Relaxed structures from a DFT study of S on Ir's site at the 1/2⟨110⟩ 60° dislocation in Ir (Fm-3m)

They can include metastable forms and reference structures, such as a clean host or a free molecule. Learned potentials proposed many of the starting structures, and made any amorphous part.

The defect in the dipole's cell (Ir629S), relaxed in PBEsol with the first 420 atoms held:
630
Lattice="41.2196 0 -0.6772 1.2199 26.5685 0.7014 0 0 8.1259" pbc="T T T"
Ir 24.336 1.26 -0.314
Ir 26.027 3.374 -0.24
Ir 27.737 5.492 -0.171
Ir 22.82 5.698 -0.175
Ir 37.247 5.254 -0.142
Ir 34.148 7.5 -0.118
Ir 38.822 7.468 -0.115
Ir 29.502 7.641 -0.119
Ir 24.94 7.872 -0.109
Ir 20.484 8.04 -0.073
Ir 35.735 9.694 -0.085
Ir 40.367 9.702 -0.11
Ir 31.114 9.81 -0.072
Ir 26.536 10.019 -0.053
Ir 16.011 7.983 0.024
Ir 21.998 10.23 -0.01
Ir 28.119 12.183 -0.007
Ir 23.564 12.403 0.025
Ir 17.475 10.246 0.074
Ir 19.005 12.484 0.07
Ir 25.146 14.57 0.064
Ir 15.953 14.682 0.139
Ir 20.551 14.695 0.09
Ir 22.118 16.889 0.12
Ir 12.946 10.178 0.213
Ir 14.444 12.432 0.158
Ir 11.351 14.57 0.23
Ir 23.715 19.074 0.159
Ir 11.497 7.925 0.259
Ir 9.859 12.287 0.304
Ir 23.893 25.694 0.313
Ir 8.376 9.992 0.387
Ir 5.27 12.09 0.448
Ir 6.76 14.384 0.36
Ir 3.665 16.476 0.445
Ir 2.274 7.549 0.544
Ir 6.922 7.704 0.468
Ir 3.773 9.811 0.503
Ir 2.172 14.21 0.516
Ir 2.463 0.949 0.604
Ir 3.997 3.19 0.607
Ir 0.762 5.301 0.563
Ir 5.506 5.436 0.586
Ir 0.671 11.952 0.553
Ir 7.292 1.122 0.678
Ir 8.803 3.365 0.669
Ir 10.305 5.602 0.677
Ir 12.145 1.304 0.775
Ir 17.028 1.386 0.948
Ir 13.699 3.519 0.879
Ir 21.9 1.357 1.022
Ir 18.641 3.585 1.041
Ir 23.597 3.489 1.104
Ir 15.245 5.711 1.092
Ir 39.614 5.263 1.228
Ir 30.131 5.398 1.186
Ir 25.317 5.599 1.183
Ir 20.22 5.746 1.175
Ir 36.484 7.469 1.239
Ir 41.159 7.496 1.235
Ir 31.819 7.558 1.235
Ir 27.206 7.746 1.238
Ir 18.258 8.008 1.315
Ir 22.705 7.995 1.259
Ir 33.421 9.737 1.276
Ir 38.051 9.682 1.26
Ir 28.818 9.905 1.289
Ir 24.265 10.141 1.319
Ir 19.733 10.259 1.379
Ir 25.842 12.299 1.363
Ir 21.284 12.469 1.398
Ir 22.851 14.649 1.43
Ir 5.482 23.209 1.39
Ir 6.988 25.452 1.382
Ir 13.752 7.978 1.495
Ir 15.216 10.219 1.49
Ir 16.726 12.467 1.462
Ir 13.652 14.636 1.533
Ir 18.251 14.704 1.465
Ir 24.428 16.827 1.468
Ir 15.171 16.891 1.512
Ir 19.802 16.921 1.481
Ir 12.038 19.034 1.535
Ir 16.707 19.131 1.51
Ir 21.382 19.122 1.511
Ir 8.789 21.141 1.481
Ir 13.537 21.285 1.504
Ir 18.272 21.353 1.531
Ir 10.291 23.387 1.456
Ir 15.081 23.522 1.514
Ir 11.82 25.629 1.454
Ir 12.154 12.372 1.579
Ir 9.054 14.484 1.645
Ir 10.546 16.768 1.584
Ir 7.398 18.868 1.626
Ir 23.007 21.306 1.554
Ir 19.867 23.557 1.579
Ir 16.652 25.742 1.564
Ir 21.483 25.749 1.647
Ir 9.222 7.81 1.74
Ir 10.664 10.097 1.656
Ir 7.565 12.187 1.735
Ir 5.95 16.577 1.71
Ir 6.079 9.893 1.807
Ir 4.466 14.286 1.794
Ir 1.602 3.119 1.934
Ir 3.131 5.362 1.928
Ir 4.603 7.618 1.871
Ir 1.461 9.747 1.895
Ir 2.972 12.011 1.86
Ir 4.875 1.031 1.997
Ir 6.399 3.274 1.99
Ir 7.892 5.521 1.958
Ir 9.719 1.218 2.072
Ir 11.224 3.461 2.081
Ir 14.583 1.353 2.225
Ir 19.468 1.397 2.347
Ir 16.165 3.555 2.34
Ir 12.782 5.647 2.277
Ir 24.336 1.26 2.395
Ir 21.138 3.581 2.435
Ir 26.027 3.374 2.469
Ir 27.737 5.492 2.538
Ir 17.706 5.741 2.507
Ir 22.82 5.698 2.534
Ir 37.247 5.254 2.567
Ir 34.148 7.5 2.59
Ir 38.822 7.468 2.594
Ir 29.502 7.641 2.589
Ir 24.94 7.872 2.6
Ir 20.484 8.04 2.636
Ir 35.735 9.694 2.624
Ir 40.367 9.702 2.598
Ir 31.114 9.81 2.636
Ir 16.011 7.983 2.732
Ir 26.536 10.019 2.656
Ir 21.998 10.23 2.698
Ir 28.119 12.183 2.702
Ir 23.564 12.403 2.733
Ir 4.559 25.355 2.693
Ir 17.475 10.246 2.783
Ir 19.005 12.484 2.778
Ir 25.146 14.57 2.772
Ir 15.953 14.682 2.848
Ir 20.551 14.695 2.799
Ir 17.486 16.921 2.847
Ir 22.118 16.889 2.828
Ir 6.395 21.055 2.807
Ir 11.166 21.22 2.848
Ir 7.888 23.301 2.78
Ir 12.688 23.464 2.837
Ir 9.407 25.544 2.772
Ir 12.946 10.178 2.922
Ir 14.444 12.432 2.867
Ir 11.351 14.57 2.938
Ir 12.857 16.839 2.896
Ir 9.711 18.96 2.923
Ir 14.371 19.093 2.871
Ir 19.045 19.142 2.863
Ir 23.715 19.074 2.867
Ir 15.905 21.333 2.87
Ir 20.639 21.343 2.898
Ir 17.475 23.554 2.904
Ir 14.233 25.7 2.857
Ir 11.497 7.925 2.968
Ir 9.859 12.287 3.013
Ir 8.244 16.68 2.993
Ir 22.258 23.529 2.953
Ir 23.893 25.694 3.022
Ir 19.07 25.762 2.969
Ir 8.376 9.992 3.096
Ir 6.76 14.384 3.069
Ir 5.106 18.754 3.079
Ir 6.922 7.704 3.177
Ir 3.773 9.811 3.212
Ir 5.27 12.09 3.156
Ir 2.172 14.21 3.225
Ir 3.665 16.476 3.154
Ir 2.463 0.949 3.312
Ir 3.997 3.19 3.316
Ir 0.762 5.301 3.272
Ir 5.506 5.436 3.295
Ir 2.274 7.549 3.253
Ir 0.671 11.952 3.262
Ir 7.292 1.122 3.386
Ir 8.803 3.365 3.377
Ir 10.305 5.602 3.386
Ir 12.145 1.304 3.484
Ir 13.699 3.519 3.587
Ir 17.028 1.386 3.657
Ir 21.9 1.357 3.731
Ir 18.641 3.585 3.749
Ir 23.597 3.489 3.813
Ir 15.245 5.711 3.801
Ir 39.614 5.263 3.937
Ir 30.131 5.398 3.894
Ir 25.317 5.599 3.892
Ir 20.22 5.746 3.883
Ir 36.484 7.469 3.947
Ir 41.159 7.496 3.944
Ir 31.819 7.558 3.943
Ir 27.206 7.746 3.947
Ir 18.258 8.008 4.023
Ir 22.705 7.995 3.968
Ir 33.421 9.737 3.985
Ir 38.051 9.682 3.968
Ir 28.818 9.905 3.998
Ir 24.265 10.141 4.028
Ir 19.733 10.259 4.088
Ir 25.842 12.299 4.071
Ir 21.284 12.469 4.106
Ir 22.851 14.649 4.139
Ir 5.482 23.209 4.098
Ir 6.988 25.452 4.091
Ir 13.752 7.978 4.203
Ir 15.216 10.219 4.199
Ir 16.726 12.467 4.17
Ir 13.652 14.636 4.241
Ir 18.251 14.704 4.174
Ir 24.428 16.827 4.177
Ir 15.171 16.891 4.221
Ir 19.802 16.921 4.19
Ir 12.038 19.034 4.244
Ir 16.707 19.132 4.218
Ir 21.382 19.122 4.219
Ir 8.789 21.141 4.19
Ir 13.537 21.285 4.213
Ir 18.272 21.353 4.239
Ir 10.291 23.387 4.164
Ir 15.081 23.522 4.222
Ir 11.82 25.629 4.163
Ir 12.154 12.372 4.288
Ir 10.546 16.768 4.292
Ir 7.398 18.868 4.335
Ir 23.007 21.306 4.263
Ir 19.867 23.557 4.287
Ir 16.652 25.742 4.273
Ir 9.222 7.81 4.449
Ir 10.664 10.097 4.365
Ir 7.565 12.187 4.444
Ir 9.054 14.484 4.353
Ir 5.95 16.577 4.419
Ir 21.483 25.749 4.355
Ir 6.079 9.893 4.516
Ir 4.466 14.286 4.503
Ir 1.602 3.119 4.642
Ir 3.131 5.362 4.637
Ir 4.603 7.618 4.579
Ir 1.461 9.747 4.604
Ir 2.972 12.011 4.569
Ir 4.875 1.031 4.705
Ir 6.399 3.274 4.699
Ir 7.892 5.521 4.667
Ir 9.719 1.218 4.78
Ir 11.224 3.461 4.79
Ir 14.583 1.353 4.933
Ir 16.165 3.555 5.048
Ir 12.782 5.647 4.985
Ir 24.336 1.26 5.103
Ir 19.468 1.397 5.056
Ir 21.138 3.581 5.144
Ir 26.027 3.374 5.178
Ir 27.737 5.492 5.246
Ir 17.706 5.741 5.216
Ir 22.82 5.698 5.243
Ir 37.247 5.254 5.275
Ir 34.148 7.5 5.299
Ir 38.822 7.468 5.302
Ir 29.502 7.641 5.298
Ir 24.94 7.872 5.308
Ir 20.484 8.04 5.344
Ir 35.735 9.694 5.333
Ir 40.367 9.702 5.307
Ir 31.114 9.81 5.345
Ir 16.011 7.983 5.441
Ir 26.536 10.019 5.365
Ir 21.998 10.23 5.407
Ir 28.119 12.183 5.411
Ir 23.564 12.403 5.442
Ir 4.559 25.355 5.402
Ir 17.475 10.246 5.492
Ir 19.005 12.484 5.487
Ir 25.146 14.57 5.481
Ir 20.551 14.695 5.508
Ir 22.118 16.889 5.537
Ir 6.395 21.055 5.516
Ir 7.888 23.301 5.489
Ir 12.688 23.464 5.546
Ir 9.407 25.544 5.481
Ir 12.946 10.178 5.63
Ir 14.444 12.432 5.576
Ir 11.351 14.57 5.647
Ir 15.953 14.682 5.556
Ir 12.857 16.839 5.605
Ir 17.486 16.921 5.556
Ir 9.711 18.96 5.631
Ir 14.371 19.093 5.58
Ir 19.045 19.142 5.572
Ir 23.715 19.074 5.576
Ir 11.166 21.22 5.557
Ir 15.905 21.333 5.579
Ir 20.639 21.343 5.607
Ir 17.475 23.554 5.613
Ir 14.233 25.7 5.565
Ir 11.497 7.925 5.676
Ir 9.859 12.287 5.722
Ir 8.244 16.68 5.702
Ir 22.258 23.529 5.662
Ir 23.893 25.694 5.73
Ir 19.07 25.762 5.678
Ir 8.376 9.992 5.804
Ir 6.76 14.384 5.778
Ir 5.106 18.754 5.788
Ir 6.922 7.704 5.885
Ir 3.773 9.811 5.921
Ir 5.27 12.09 5.865
Ir 2.172 14.21 5.933
Ir 3.665 16.476 5.862
Ir 2.463 0.949 6.021
Ir 3.997 3.19 6.024
Ir 0.762 5.301 5.981
Ir 5.506 5.436 6.003
Ir 2.274 7.549 5.961
Ir 0.671 11.952 5.971
Ir 7.292 1.122 6.095
Ir 8.803 3.365 6.086
Ir 10.305 5.602 6.094
Ir 12.145 1.304 6.192
Ir 13.699 3.519 6.296
Ir 17.028 1.386 6.366
Ir 21.9 1.357 6.439
Ir 23.597 3.489 6.521
Ir 18.641 3.585 6.458
Ir 15.245 5.711 6.509
Ir 39.614 5.263 6.645
Ir 30.131 5.398 6.603
Ir 25.317 5.599 6.6
Ir 20.22 5.746 6.592
Ir 36.484 7.469 6.656
Ir 41.159 7.496 6.652
Ir 31.819 7.558 6.652
Ir 27.206 7.746 6.655
Ir 18.258 8.008 6.732
Ir 22.705 7.995 6.677
Ir 33.421 9.737 6.694
Ir 38.051 9.682 6.677
Ir 28.818 9.905 6.707
Ir 24.265 10.141 6.737
Ir 19.733 10.259 6.796
Ir 25.842 12.299 6.78
Ir 21.284 12.469 6.815
Ir 22.851 14.649 6.848
Ir 5.482 23.209 6.807
Ir 6.988 25.452 6.799
Ir 13.752 7.978 6.912
Ir 15.216 10.219 6.908
Ir 16.726 12.467 6.879
Ir 18.251 14.704 6.882
Ir 24.428 16.827 6.886
Ir 15.171 16.891 6.929
Ir 19.802 16.921 6.899
Ir 16.707 19.132 6.927
Ir 21.382 19.122 6.928
Ir 8.789 21.141 6.899
Ir 13.537 21.285 6.922
Ir 18.272 21.353 6.948
Ir 10.291 23.387 6.873
Ir 15.081 23.522 6.931
Ir 11.82 25.629 6.871
Ir 12.154 12.372 6.997
Ir 13.652 14.636 6.95
Ir 10.546 16.768 7.001
Ir 7.398 18.868 7.043
Ir 12.038 19.034 6.952
Ir 23.007 21.306 6.971
Ir 19.867 23.557 6.996
Ir 16.652 25.742 6.982
Ir 10.664 10.097 7.074
Ir 9.054 14.484 7.062
Ir 5.95 16.577 7.128
Ir 21.483 25.749 7.064
Ir 9.222 7.81 7.158
Ir 6.079 9.893 7.224
Ir 7.565 12.187 7.153
Ir 4.466 14.286 7.211
Ir 3.131 5.362 7.346
Ir 4.603 7.618 7.288
Ir 1.461 9.747 7.313
Ir 2.972 12.011 7.277
Ir 4.875 1.031 7.414
Ir 1.602 3.119 7.351
Ir 6.399 3.274 7.407
Ir 7.892 5.521 7.376
Ir 9.719 1.218 7.489
Ir 11.224 3.461 7.498
Ir 14.583 1.353 7.642
Ir 12.782 5.647 7.694
Ir 19.468 1.397 7.765
Ir 16.165 3.555 7.757
Ir 21.138 3.581 7.852
Ir 17.706 5.741 7.925
Ir 4.559 25.355 8.11
Ir 6.395 21.055 8.225
Ir 7.888 23.301 8.198
Ir 9.407 25.544 8.19
Ir 12.857 16.839 8.313
Ir 17.486 16.921 8.265
Ir 9.711 18.96 8.34
Ir 14.371 19.093 8.289
Ir 19.045 19.142 8.28
Ir 11.166 21.22 8.266
Ir 15.905 21.333 8.287
Ir 20.639 21.343 8.316
Ir 12.688 23.464 8.254
Ir 17.475 23.554 8.321
Ir 14.233 25.7 8.274
Ir 8.244 16.68 8.411
Ir 22.258 23.529 8.371
Ir 19.07 25.762 8.387
Ir 5.106 18.754 8.497
Ir 29.188 1.042 -0.286
Ir 34.02 0.851 -0.247
Ir 38.861 0.863 -0.176
Ir 35.642 3.049 -0.183
Ir 30.857 3.165 -0.216
Ir 32.511 5.317 -0.159
Ir 40.428 3.072 -0.127
Ir 37.291 11.901 -0.067
Ir 38.822 14.132 -0.06
Ir 40.336 16.371 -0.084
Ir 41.807 18.614 -0.074
Ir 32.692 11.985 -0.034
Ir 34.265 14.157 -0.003
Ir 29.707 14.351 0.034
Ir 35.822 16.368 0.014
Ir 31.28 16.509 0.076
Ir 26.727 16.739 0.106
Ir 37.308 18.609 0.086
Ir 32.877 18.667 0.131
Ir 28.337 18.899 0.154
Ir 30.117 21.05 0.21
Ir 25.375 21.24 0.207
Ir 40.303 20.879 0.305
Ir 31.87 23.148 0.282
Ir 27.047 23.382 0.271
Ir 28.726 25.503 0.341
Ir 36.979 22.957 0.373
Ir 33.59 25.267 0.388
S 35.279 21.425 0.536
Ir 41.821 23.081 0.497
Ir 38.498 25.216 0.454
Ir 36.432 0.831 1.134
Ir 31.611 0.93 1.086
Ir 26.763 1.153 1.054
Ir 28.448 3.265 1.126
Ir 38.03 3.045 1.195
Ir 33.255 3.086 1.153
Ir 34.88 5.269 1.203
Ir 34.991 11.924 1.306
Ir 39.589 11.915 1.263
Ir 30.4 12.073 1.333
Ir 36.544 14.12 1.324
Ir 41.103 14.157 1.251
Ir 38.077 16.353 1.328
Ir 3.978 20.986 1.344
Ir 2.143 25.287 1.279
Ir 31.985 14.242 1.37
Ir 27.428 14.463 1.404
Ir 33.552 16.401 1.403
Ir 29.011 16.631 1.449
Ir 35.09 18.565 1.42
Ir 39.555 18.597 1.377
Ir 30.621 18.794 1.502
Ir 26.034 18.999 1.513
Ir 37.967 20.825 1.628
Ir 32.45 20.908 1.578
Ir 27.745 21.151 1.565
Ir 29.448 23.28 1.635
Ir 24.647 23.469 1.613
Ir 34.204 23.066 1.725
Ir 31.148 25.387 1.712
Ir 26.305 25.607 1.684
Ir 2.838 18.652 1.846
Ir 39.384 23.056 1.783
Ir 36.029 25.192 1.771
Ir 0.057 0.896 1.912
Ir 1.385 16.405 1.879
Ir 40.934 25.255 1.868
Ir 29.188 1.042 2.423
Ir 34.021 0.853 2.463
Ir 38.856 0.857 2.533
Ir 35.644 3.049 2.526
Ir 30.859 3.161 2.492
Ir 32.511 5.316 2.55
Ir 1.522 20.936 2.465
Ir 40.429 3.072 2.582
Ir 37.291 11.902 2.643
Ir 38.822 14.131 2.65
Ir 40.337 16.372 2.626
Ir 41.807 18.612 2.635
Ir 32.691 11.983 2.674
Ir 34.263 14.154 2.703
Ir 29.709 14.352 2.742
Ir 35.819 16.352 2.719
Ir 3.057 23.124 2.672
Ir 31.287 16.514 2.784
Ir 26.725 16.738 2.814
Ir 37.296 18.602 2.785
Ir 32.874 18.652 2.832
Ir 28.336 18.898 2.862
Ir 35.25 20.853 2.872
Ir 30.106 21.05 2.936
Ir 25.367 21.24 2.916
Ir 40.32 20.885 3.021
Ir 31.853 23.16 3.014
Ir 27.041 23.382 2.98
Ir 36.9 22.995 3.079
Ir 33.585 25.284 3.118
Ir 28.724 25.503 3.051
Ir 41.817 23.089 3.205
Ir 38.48 25.208 3.159
Ir 36.436 0.836 3.844
Ir 31.609 0.934 3.81
Ir 26.763 1.154 3.764
Ir 28.447 3.265 3.834
Ir 38.032 3.046 3.903
Ir 33.256 3.083 3.863
Ir 34.879 5.27 3.912
Ir 34.991 11.926 4.014
Ir 39.59 11.914 3.972
Ir 30.4 12.073 4.042
Ir 36.539 14.145 4.034
Ir 41.104 14.156 3.959
Ir 38.079 16.359 4.034
Ir 2.143 25.287 3.989
Ir 31.984 14.24 4.079
Ir 27.43 14.466 4.113
Ir 33.555 16.399 4.114
Ir 39.551 18.606 4.091
Ir 3.976 20.985 4.054
Ir 29.013 16.63 4.156
Ir 35.086 18.561 4.156
Ir 30.62 18.785 4.207
Ir 26.035 19 4.221
Ir 32.622 20.934 4.277
Ir 37.866 20.854 4.316
Ir 27.747 21.152 4.274
Ir 29.449 23.281 4.346
Ir 24.646 23.47 4.322
Ir 34.358 23.02 4.401
Ir 31.143 25.389 4.422
Ir 26.305 25.607 4.393
Ir 39.364 23.047 4.485
Ir 36.044 25.19 4.478
Ir 0.054 0.893 4.621
Ir 1.386 16.405 4.589
Ir 2.839 18.653 4.554
Ir 40.927 25.25 4.578
Ir 29.188 1.042 5.134
Ir 34.027 0.846 5.175
Ir 38.854 0.856 5.242
Ir 35.643 3.048 5.234
Ir 30.855 3.168 5.199
Ir 1.502 20.94 5.171
Ir 40.427 3.071 5.291
Ir 32.511 5.317 5.258
Ir 37.29 11.903 5.348
Ir 40.337 16.371 5.333
Ir 41.81 18.609 5.341
Ir 32.692 11.983 5.383
Ir 38.821 14.133 5.356
Ir 34.262 14.154 5.416
Ir 35.821 16.346 5.435
Ir 3.061 23.121 5.38
Ir 29.708 14.352 5.451
Ir 31.286 16.513 5.494
Ir 26.726 16.739 5.523
Ir 37.291 18.612 5.514
Ir 32.866 18.651 5.547
Ir 28.338 18.898 5.571
Ir 35.339 20.816 5.58
Ir 30.118 21.047 5.612
Ir 25.366 21.24 5.623
Ir 40.315 20.883 5.719
Ir 31.885 23.153 5.706
Ir 27.036 23.382 5.689
Ir 36.847 22.976 5.789
Ir 33.599 25.257 5.808
Ir 28.723 25.501 5.759
Ir 41.815 23.086 5.915
Ir 38.477 25.205 5.87
Ir 31.612 0.93 6.505
Ir 26.763 1.153 6.472
Ir 28.448 3.266 6.543
Ir 36.432 0.83 6.553
Ir 38.029 3.044 6.611
Ir 33.254 3.087 6.57
Ir 34.88 5.269 6.621
Ir 34.991 11.924 6.722
Ir 39.589 11.914 6.68
Ir 30.4 12.072 6.75
Ir 36.544 14.121 6.745
Ir 41.103 14.157 6.666
Ir 38.077 16.355 6.741
Ir 2.142 25.287 6.696
Ir 31.983 14.24 6.79
Ir 27.428 14.463 6.822
Ir 33.551 16.401 6.824
Ir 39.554 18.603 6.791
Ir 3.985 20.985 6.763
Ir 29.01 16.63 6.864
Ir 35.076 18.558 6.87
Ir 30.621 18.794 6.918
Ir 26.035 18.999 6.929
Ir 37.897 20.834 6.99
Ir 32.457 20.897 6.97
Ir 27.745 21.151 6.98
Ir 29.45 23.279 7.049
Ir 24.644 23.469 7.032
Ir 34.291 22.942 7.064
Ir 31.152 25.386 7.127
Ir 26.304 25.606 7.101
Ir 39.377 23.046 7.185
Ir 36.043 25.183 7.195
Ir 0.056 0.894 7.329
Ir 1.385 16.405 7.298
Ir 2.838 18.654 7.263
Ir 40.931 25.25 7.285
Ir 1.513 20.937 7.876
Ir 3.059 23.122 8.087
